Relaxed structures from a DFT study of MeOH adsorbed on hydroxylated bixbyite In2O3(111), with 3.4 bridging OH per nm²

They can include metastable forms and reference structures, such as a clean host or a free molecule. Learned potentials proposed many of the starting structures, and made any amorphous part.

A slab (CH16In48O79), relaxed in r2SCAN+rVV10 with the first 49 atoms held:
144
Lattice="14.3236 0 0 -7.1618 12.4046 0 0 0 28" pbc="T T F"
H 4.276 0.312 5.001
H 11.913 3.546 5
H 5.291 8.563 5
H 0.086 6.326 5.257
H -1.729 9.163 5.256
H 1.632 9.319 5.257
O 4.125 0.157 5.938
O 12.12 3.493 5.937
O 5.232 8.755 5.94
O -0.043 6.332 6.211
O 1.694 9.202 6.211
O -1.659 9.272 6.21
O 3.449 5.996 6.622
O -3.696 6.417 6.621
O 0.241 12.394 6.621
O 8.838 3.029 6.812
O 5.363 3.233 6.812
O 7.277 6.14 6.812
O 10.528 0.131 6.859
O 2.008 3.218 6.858
O 8.942 9.053 6.859
In -1.904 5.331 7.169
In 3.492 8.091 7.17
In -1.595 11.385 7.169
In 3.666 1.933 7.328
In 7.031 1.986 7.265
In 10.812 2.209 7.328
In 9.084 5.096 7.264
In 5.364 5.319 7.264
In 7 8.26 7.328
In -0.003 8.269 7.389
In 1.7 5.216 7.525
In -3.497 8.32 7.525
In 1.79 11.269 7.525
In 0.347 2.245 7.673
In -5.394 10.978 7.673
In 5.04 11.583 7.672
O 1.87 0.644 7.817
O 12.826 1.298 7.816
O 6.782 10.46 7.818
O -0.257 4.351 8.133
O 3.517 10.007 8.134
O -3.268 10.448 8.133
O 5.279 0.783 8.196
O 11.002 4.181 8.196
O 5.197 7.437 8.195
O -1.653 7.294 8.305
O 1.667 7.327 8.305
O -0.021 10.185 8.306
O 7.311 2.256 9.324
O 5.442 4.949 9.33
O 8.706 5.21 9.321
O 10.55 1.841 9.523
O 3.478 2.343 9.525
O 7.445 8.217 9.525
O 1.94 4.882 9.689
O -3.906 8.286 9.696
O 1.962 11.643 9.688
O 0.291 2.02 9.849
O 5.261 11.647 9.848
O -5.554 11.132 9.853
In 2.055 0.869 10.164
In 5.412 1.285 10.203
In 12.537 1.345 10.167
In 10.496 4.037 10.197
In 5.556 7.073 10.205
In 6.885 10.186 10.161
In -0.001 4.14 10.313
In -3.567 10.329 10.333
In 3.571 10.337 10.314
In 7.154 4.137 10.365
In 8.755 1.199 10.451
In 3.813 4.218 10.462
In 1.78 6.928 10.454
In 8.9 6.987 10.453
In -2.06 7.402 10.464
In 0.263 10.492 10.46
O -0.293 6.249 10.767
O 1.889 9.027 10.777
O -1.598 9.541 10.802
O -1.935 3.383 10.947
O 5.192 9.04 10.948
O -3.27 12.383 10.939
O 6.888 0.064 11.11
O 10.822 5.917 11.102
O 3.757 6.429 11.134
O 5.595 3.042 11.378
O 8.882 3.336 11.375
O 6.994 6.04 11.373
O 12.648 0.938 12.313
O 1.653 0.979 12.314
O 7.178 10.486 12.307
O 9.141 0.859 12.453
O 0.264 3.951 12.492
O 3.323 4.077 12.463
O 9.031 7.49 12.464
O -3.863 10.199 12.538
O 3.607 10.666 12.494
O -1.918 7.593 12.743
O 1.476 6.986 12.81
O 0.387 10.23 12.815
In -0.368 6.044 12.949
In 2.106 9.088 12.956
In -1.722 9.691 13.026
In -1.689 3.048 13.107
In 5.356 9.415 13.109
In -3.664 12.364 13.099
In -0.001 0.002 13.212
In 7.338 0.04 13.308
In 3.489 6.057 13.326
In 10.648 6.302 13.273
In 8.969 2.96 13.445
In 7.272 6.287 13.442
In 8.737 9.31 13.435
In 10.833 0.178 13.464
In 1.89 2.942 13.467
In 5.231 3.17 13.451
O -1.763 11.704 13.71
O -2.012 5.042 13.776
O 3.784 8.142 13.776
O 7.062 2.15 13.896
O 8.954 5.058 13.896
O 5.463 5.243 13.892
O 10.893 2.27 14.044
O 6.918 8.303 14.042
O 3.666 1.856 14.055
O 0.027 1.941 14.404
O -5.521 11.398 14.416
O 5.465 11.459 14.403
O 2.178 4.791 14.704
O 1.93 11.939 14.718
O -4.203 8.037 14.83
H -2.809 8.608 15.171
O -1.892 9.052 15.186
H -0.116 1.954 15.357
H 5.524 11.333 15.356
H -5.481 11.51 15.372
H 2.386 4.748 15.642
H 9.665 7.673 15.597
H 1.878 12.229 15.633
H -2.62 10.765 16.142
C -1.843 10.004 16.25
H -0.876 10.502 16.21
H -1.948 9.488 17.207

A slab (CH16In48O79), relaxed in r2SCAN+rVV10 with the first 49 atoms held:
144
Lattice="14.3236 0 0 -7.1618 12.4046 0 0 0 28" pbc="T T F"
H 4.276 0.312 5.001
H 11.913 3.546 5
H 5.291 8.563 5
H 0.086 6.326 5.257
H -1.729 9.163 5.256
H 1.632 9.319 5.257
O 4.125 0.157 5.938
O 12.12 3.493 5.937
O 5.232 8.755 5.94
O -0.043 6.332 6.211
O 1.694 9.202 6.211
O -1.659 9.272 6.21
O 3.449 5.996 6.622
O -3.696 6.417 6.621
O 0.241 12.394 6.621
O 8.838 3.029 6.812
O 5.363 3.233 6.812
O 7.277 6.14 6.812
O 10.528 0.131 6.859
O 2.008 3.218 6.858
O 8.942 9.053 6.859
In -1.904 5.331 7.169
In 3.492 8.091 7.17
In -1.595 11.385 7.169
In 3.666 1.933 7.328
In 7.031 1.986 7.265
In 10.812 2.209 7.328
In 9.084 5.096 7.264
In 5.364 5.319 7.264
In 7 8.26 7.328
In -0.003 8.269 7.389
In 1.7 5.216 7.525
In -3.497 8.32 7.525
In 1.79 11.269 7.525
In 0.347 2.245 7.673
In -5.394 10.978 7.673
In 5.04 11.583 7.672
O 1.87 0.644 7.817
O 12.826 1.298 7.816
O 6.782 10.46 7.818
O -0.257 4.351 8.133
O 3.517 10.007 8.134
O -3.268 10.448 8.133
O 5.279 0.783 8.196
O 11.002 4.181 8.196
O 5.197 7.437 8.195
O -1.653 7.294 8.305
O 1.667 7.327 8.305
O -0.021 10.185 8.306
O 7.312 2.239 9.331
O 5.454 4.935 9.322
O 8.71 5.204 9.323
O 10.551 1.842 9.525
O 3.48 2.34 9.525
O 7.45 8.217 9.522
O 1.934 4.88 9.696
O -3.907 8.283 9.688
O 1.959 11.645 9.689
O -5.56 11.138 9.848
O 5.262 11.648 9.848
O 0.294 2.029 9.853
In 2.056 0.87 10.161
In 5.416 1.276 10.206
In 12.539 1.346 10.164
In 10.5 4.046 10.203
In 5.575 7.072 10.197
In 6.886 10.186 10.167
In -0.005 4.152 10.334
In -3.579 10.329 10.313
In 3.573 10.335 10.313
In 7.16 4.128 10.365
In 8.76 1.194 10.463
In 3.818 4.216 10.453
In 1.777 6.92 10.464
In 8.903 6.983 10.45
In -2.06 7.387 10.46
In 0.268 10.482 10.455
O -0.306 6.25 10.802
O 1.892 9.027 10.767
O -1.605 9.527 10.777
O -1.932 3.382 10.939
O 5.195 9.038 10.947
O -3.267 12.382 10.949
O 6.872 0.04 11.135
O 10.82 5.934 11.11
O 3.784 6.415 11.102
O 5.592 3.038 11.373
O 8.888 3.325 11.378
O 6.989 6.025 11.375
O 12.645 0.942 12.314
O 1.65 0.974 12.306
O 7.183 10.486 12.313
O 9.126 0.84 12.464
O 0.256 3.959 12.538
O 3.317 4.077 12.464
O 9.005 7.487 12.453
O -3.883 10.196 12.494
O 3.603 10.658 12.492
O 1.54 6.947 12.744
O -1.894 7.625 12.814
O 0.37 10.191 12.81
In 2.107 9.065 12.949
In -0.374 6.067 13.027
In -1.766 9.685 12.957
In -1.719 3.05 13.099
In 5.362 9.418 13.107
In -3.674 12.336 13.109
In 14.318 0 13.211
In 3.537 6.07 13.273
In 10.616 6.336 13.307
In 0.168 12.399 13.327
In 1.889 2.912 13.435
In 5.238 3.155 13.442
In 7.271 6.289 13.445
In 10.826 0.166 13.468
In 8.958 2.946 13.452
In 8.748 9.294 13.463
O -2.098 5.026 13.709
O 3.797 8.142 13.776
O -1.786 11.611 13.777
O 7.047 2.111 13.893
O 8.926 5.042 13.897
O 5.462 5.226 13.896
O 3.67 1.839 14.042
O 6.907 8.299 14.043
O 10.88 2.247 14.056
O 0.047 1.925 14.416
O -5.498 11.408 14.403
O 5.463 11.458 14.404
O -4.146 8.109 14.717
O 1.919 11.897 14.705
O 2.299 4.747 14.83
H 1.108 5.667 15.172
O 0.263 6.236 15.188
H -0.069 1.903 15.371
H 5.523 11.328 15.357
H -5.419 11.523 15.355
H 2.843 4.533 15.596
H -4.368 7.921 15.633
H 1.853 12.097 15.642
H -0.82 4.734 16.16
C -0.585 5.797 16.25
H -1.517 6.355 16.189
H -0.1 5.997 17.209

A slab (CH16In48O79), relaxed in r2SCAN+rVV10 with the first 49 atoms held:
144
Lattice="14.3236 0 0 -7.1618 12.4046 0 0 0 28" pbc="T T F"
H 4.276 0.312 5.001
H 11.913 3.546 5
H 5.291 8.563 5
H 0.086 6.326 5.257
H -1.729 9.163 5.256
H 1.632 9.319 5.257
O 4.125 0.157 5.938
O 12.12 3.493 5.937
O 5.232 8.755 5.94
O -0.043 6.332 6.211
O 1.694 9.202 6.211
O -1.659 9.272 6.21
O 3.449 5.996 6.622
O -3.696 6.417 6.621
O 0.241 12.394 6.621
O 8.838 3.029 6.812
O 5.363 3.233 6.812
O 7.277 6.14 6.812
O 10.528 0.131 6.859
O 2.008 3.218 6.858
O 8.942 9.053 6.859
In -1.904 5.331 7.169
In 3.492 8.091 7.17
In -1.595 11.385 7.169
In 3.666 1.933 7.328
In 7.031 1.986 7.265
In 10.812 2.209 7.328
In 9.084 5.096 7.264
In 5.364 5.319 7.264
In 7 8.26 7.328
In -0.003 8.269 7.389
In 1.7 5.216 7.525
In -3.497 8.32 7.525
In 1.79 11.269 7.525
In 0.347 2.245 7.673
In -5.394 10.978 7.673
In 5.04 11.583 7.672
O 1.87 0.644 7.817
O 12.826 1.298 7.816
O 6.782 10.46 7.818
O -0.257 4.351 8.133
O 3.517 10.007 8.134
O -3.268 10.448 8.133
O 5.279 0.783 8.196
O 11.002 4.181 8.196
O 5.197 7.437 8.195
O -1.653 7.294 8.305
O 1.667 7.327 8.305
O -0.021 10.185 8.306
O 7.312 2.253 9.325
O 5.471 4.962 9.336
O 8.735 5.243 9.343
O 10.541 1.836 9.514
O 3.489 2.354 9.521
O 7.465 8.214 9.556
O 1.951 4.89 9.685
O -3.911 8.271 9.716
O 1.952 11.643 9.685
O 0.289 2.02 9.832
O -5.561 11.14 9.844
O 5.256 11.647 9.84
In 12.532 1.347 10.142
In 2.06 0.88 10.154
In 5.414 1.292 10.205
In 10.494 4.037 10.196
In 5.584 7.077 10.209
In 6.881 10.189 10.16
In 0.005 4.138 10.302
In -3.588 10.332 10.319
In 3.565 10.337 10.306
In 7.18 4.148 10.365
In 8.75 1.192 10.456
In 3.83 4.229 10.46
In 1.791 6.927 10.454
In -2.061 7.385 10.464
In 0.259 10.484 10.451
In 8.916 7.005 10.567
O -0.3 6.254 10.773
O 1.883 9.027 10.769
O -1.611 9.515 10.777
O -1.935 3.382 10.924
O 5.183 9.044 10.932
O -3.266 12.384 10.941
O 6.863 0.04 11.123
O 10.834 5.913 11.146
O 3.78 6.432 11.129
O 5.615 3.055 11.372
O 8.889 3.311 11.369
O 7.045 6.062 11.398
O 12.626 0.929 12.279
O 1.642 1.015 12.27
O 7.161 10.505 12.3
O 0.299 3.934 12.44
O 9.11 0.821 12.459
O 3.347 4.083 12.462
O -3.899 10.199 12.497
O 3.588 10.661 12.479
O 9.127 7.48 12.658
O 1.494 6.978 12.781
O 0.35 10.196 12.796
O -1.883 7.599 12.866
In -1.779 9.674 12.943
In -0.321 6.007 12.953
In 2.089 9.088 12.952
In -1.675 3.002 13.079
In 5.323 9.416 13.092
In -3.691 12.352 13.101
In -0.016 0.035 13.174
In 3.504 6.06 13.326
In 10.7 6.163 13.324
In 0.142 12.388 13.323
In 1.9 2.937 13.437
In 8.937 2.89 13.441
In 5.233 3.164 13.446
In 10.818 0.161 13.467
In 7.284 6.273 13.484
In 8.675 9.379 13.48
O -1.933 4.963 13.742
O 3.754 8.147 13.784
O -1.805 11.596 13.773
O 7.023 2.081 13.891
O 8.91 4.959 13.894
O 5.467 5.231 13.901
O 3.671 1.842 14.03
O 10.884 2.244 14.024
O 6.855 8.287 13.966
O -5.533 11.578 14.341
O 0.002 1.97 14.371
O 5.447 11.467 14.384
O 2.147 4.796 14.67
O 1.908 11.878 14.691
H -0.157 1.975 15.32
O -4.685 8.967 15.333
H 5.51 11.343 15.337
H -5.465 11.647 15.298
O -3.707 6.762 15.43
H -4.19 7.737 15.442
H 2.288 4.776 15.621
H -3.355 10.559 15.639
H 1.846 12.024 15.638
H 10.005 6.117 15.804
C -3.982 9.839 16.184
H -3.322 9.259 16.839
H -4.664 10.402 16.84

A slab (CH16In48O79), relaxed in r2SCAN+rVV10 with the first 49 atoms held:
144
Lattice="14.3236 0 0 -7.1618 12.4046 0 0 0 28" pbc="T T F"
H 4.276 0.312 5.001
H 11.913 3.546 5
H 5.291 8.563 5
H 0.086 6.326 5.257
H -1.729 9.163 5.256
H 1.632 9.319 5.257
O 4.125 0.157 5.938
O 12.12 3.493 5.937
O 5.232 8.755 5.94
O -0.043 6.332 6.211
O 1.694 9.202 6.211
O -1.659 9.272 6.21
O 3.449 5.996 6.622
O -3.696 6.417 6.621
O 0.241 12.394 6.621
O 8.838 3.029 6.812
O 5.363 3.233 6.812
O 7.277 6.14 6.812
O 10.528 0.131 6.859
O 2.008 3.218 6.858
O 8.942 9.053 6.859
In -1.904 5.331 7.169
In 3.492 8.091 7.17
In -1.595 11.385 7.169
In 3.666 1.933 7.328
In 7.031 1.986 7.265
In 10.812 2.209 7.328
In 9.084 5.096 7.264
In 5.364 5.319 7.264
In 7 8.26 7.328
In -0.003 8.269 7.389
In 1.7 5.216 7.525
In -3.497 8.32 7.525
In 1.79 11.269 7.525
In 0.347 2.245 7.673
In -5.394 10.978 7.673
In 5.04 11.583 7.672
O 1.87 0.644 7.817
O 12.826 1.298 7.816
O 6.782 10.46 7.818
O -0.257 4.351 8.133
O 3.517 10.007 8.134
O -3.268 10.448 8.133
O 5.279 0.783 8.196
O 11.002 4.181 8.196
O 5.197 7.437 8.195
O -1.653 7.294 8.305
O 1.667 7.327 8.305
O -0.021 10.185 8.306
O 7.313 2.245 9.329
O 5.447 4.945 9.329
O 8.718 5.213 9.329
O 10.551 1.843 9.527
O 3.483 2.345 9.523
O 7.447 8.216 9.526
O 1.94 4.881 9.693
O -3.908 8.274 9.686
O 1.958 11.645 9.691
O 0.288 2.024 9.844
O -5.559 11.14 9.846
O 5.262 11.648 9.848
In 2.056 0.876 10.156
In 5.417 1.282 10.205
In 12.536 1.346 10.173
In 10.5 4.05 10.207
In 5.561 7.072 10.207
In 6.887 10.184 10.172
In -0.005 4.14 10.311
In -3.58 10.325 10.305
In 3.574 10.338 10.314
In 7.16 4.136 10.366
In 8.76 1.199 10.464
In 3.817 4.216 10.465
In 1.785 6.927 10.456
In 8.9 6.989 10.47
In -2.06 7.39 10.455
In 0.267 10.487 10.454
O -0.293 6.252 10.773
O 1.891 9.027 10.777
O -1.601 9.527 10.77
O -1.937 3.387 10.95
O 5.19 9.037 10.949
O -3.265 12.379 10.937
O 6.873 0.046 11.134
O 10.838 5.932 11.135
O 3.762 6.416 11.136
O 5.6 3.038 11.379
O 8.884 3.328 11.377
O 6.992 6.033 11.378
O 12.66 0.946 12.319
O 1.662 1.01 12.293
O 7.184 10.485 12.309
O 9.128 0.847 12.468
O 0.26 3.952 12.487
O 3.338 4.055 12.474
O 9.02 7.491 12.473
O -3.874 10.175 12.47
O 3.606 10.668 12.49
O 1.49 6.98 12.806
O -1.862 7.621 12.804
O 0.364 10.206 12.812
In -0.35 6.034 12.954
In 2.109 9.092 12.956
In -1.77 9.685 12.951
In -1.696 3.055 13.116
In 5.364 9.42 13.113
In -3.7 12.317 13.077
In 0.017 0.002 13.215
In 7.325 0.003 13.326
In 3.5 6.055 13.33
In 10.65 6.349 13.33
In 5.239 3.173 13.449
In 10.838 0.177 13.467
In 1.879 2.939 13.458
In 8.959 2.952 13.45
In 7.285 6.296 13.451
In 8.754 9.308 13.483
O -2.008 5.056 13.777
O 3.785 8.144 13.773
O -1.801 11.618 13.772
O 7.045 2.118 13.898
O 8.955 5.048 13.891
O 5.469 5.239 13.893
O 10.888 2.268 14.04
O 6.912 8.305 14.045
O 3.676 1.826 14.079
O 0.054 1.944 14.404
O -5.485 11.43 14.355
O 5.466 11.462 14.398
O 2.18 4.78 14.694
O -4.1 8.135 14.698
O 1.924 11.902 14.699
H -5.229 11.784 15.238
H 5.548 11.342 15.35
H -0.011 1.911 15.365
H 3.234 1.143 15.549
H 2.329 4.756 15.643
H -4.209 8.01 15.645
H 1.866 12.077 15.643
O 2.839 0.568 16.261
H -2.513 11.935 16.344
C 3.924 0.017 17.005
H 4.434 0.791 17.586
H -3.648 11.684 17.696

A slab (CH16In48O79), relaxed in r2SCAN+rVV10 with the first 49 atoms held:
144
Lattice="14.3236 0 0 -7.1618 12.4046 0 0 0 28" pbc="T T F"
H 4.276 0.312 5.001
H 11.913 3.546 5
H 5.291 8.563 5
H 0.086 6.326 5.257
H -1.729 9.163 5.256
H 1.632 9.319 5.257
O 4.125 0.157 5.938
O 12.12 3.493 5.937
O 5.232 8.755 5.94
O -0.043 6.332 6.211
O 1.694 9.202 6.211
O -1.659 9.272 6.21
O 3.449 5.996 6.622
O -3.696 6.417 6.621
O 0.241 12.394 6.621
O 8.838 3.029 6.812
O 5.363 3.233 6.812
O 7.277 6.14 6.812
O 10.528 0.131 6.859
O 2.008 3.218 6.858
O 8.942 9.053 6.859
In -1.904 5.331 7.169
In 3.492 8.091 7.17
In -1.595 11.385 7.169
In 3.666 1.933 7.328
In 7.031 1.986 7.265
In 10.812 2.209 7.328
In 9.084 5.096 7.264
In 5.364 5.319 7.264
In 7 8.26 7.328
In -0.003 8.269 7.389
In 1.7 5.216 7.525
In -3.497 8.32 7.525
In 1.79 11.269 7.525
In 0.347 2.245 7.673
In -5.394 10.978 7.673
In 5.04 11.583 7.672
O 1.87 0.644 7.817
O 12.826 1.298 7.816
O 6.782 10.46 7.818
O -0.257 4.351 8.133
O 3.517 10.007 8.134
O -3.268 10.448 8.133
O 5.279 0.783 8.196
O 11.002 4.181 8.196
O 5.197 7.437 8.195
O -1.653 7.294 8.305
O 1.667 7.327 8.305
O -0.021 10.185 8.306
O 7.311 2.253 9.325
O 5.469 4.961 9.336
O 8.733 5.24 9.341
O 10.541 1.837 9.515
O 3.487 2.352 9.523
O 7.464 8.215 9.556
O 1.951 4.889 9.685
O -3.91 8.271 9.713
O 1.952 11.644 9.685
O 0.289 2.02 9.833
O -5.562 11.138 9.845
O 5.254 11.648 9.84
In 12.533 1.347 10.145
In 2.059 0.878 10.159
In 5.411 1.289 10.207
In 10.494 4.036 10.196
In 5.583 7.077 10.209
In 6.878 10.19 10.157
In 0.005 4.138 10.302
In -3.586 10.332 10.319
In 3.563 10.337 10.305
In 7.178 4.146 10.364
In 8.75 1.193 10.457
In 3.829 4.227 10.46
In 1.791 6.927 10.454
In -2.059 7.388 10.464
In 0.258 10.485 10.451
In 8.917 7.002 10.557
O -0.299 6.253 10.773
O 1.882 9.027 10.77
O -1.61 9.517 10.778
O -1.935 3.382 10.926
O 5.181 9.044 10.931
O -3.268 12.382 10.947
O 6.865 0.043 11.122
O 10.836 5.913 11.14
O 3.78 6.433 11.13
O 5.613 3.054 11.372
O 8.889 3.315 11.372
O 7.044 6.061 11.395
O 12.627 0.929 12.284
O 1.64 1.013 12.275
O 7.152 10.511 12.298
O 0.298 3.935 12.443
O 9.112 0.825 12.459
O 3.345 4.084 12.462
O -3.897 10.186 12.496
O 3.586 10.662 12.48
O 9.124 7.479 12.643
O 1.493 6.977 12.781
O 0.351 10.199 12.796
O -1.882 7.601 12.856
In -1.777 9.676 12.949
In -0.322 6.008 12.953
In 2.086 9.087 12.953
In -1.675 3.005 13.081
In 5.315 9.417 13.089
In -3.692 12.345 13.113
In -0.015 0.037 13.186
In 3.503 6.06 13.327
In 10.702 6.17 13.315
In 0.143 12.392 13.323
In 1.901 2.936 13.438
In 8.939 2.896 13.443
In 5.233 3.164 13.446
In 8.665 9.378 13.446
In 10.818 0.164 13.467
In 7.285 6.272 13.479
O -1.937 4.967 13.746
O 3.749 8.147 13.787
O -1.802 11.6 13.766
O 7.027 2.088 13.892
O 8.92 4.969 13.902
O 5.468 5.231 13.9
O 3.672 1.844 14.029
O 10.884 2.247 14.027
O 6.843 8.284 13.961
O -5.518 11.578 14.335
O 0.001 1.973 14.375
O 5.449 11.469 14.39
O 2.149 4.796 14.671
O 1.91 11.881 14.691
H -0.152 1.975 15.326
H 5.508 11.352 15.344
H -5.427 11.576 15.293
O -3.675 6.843 15.407
H -4.187 7.797 15.433
O -4.79 9.003 15.354
H 2.29 4.776 15.622
H 1.845 12.026 15.639
H 10.065 6.184 15.805
H 7.717 9.187 16.362
C 8.8 9.263 16.527
H -5.296 10.262 16.931
H 9.068 8.545 17.312
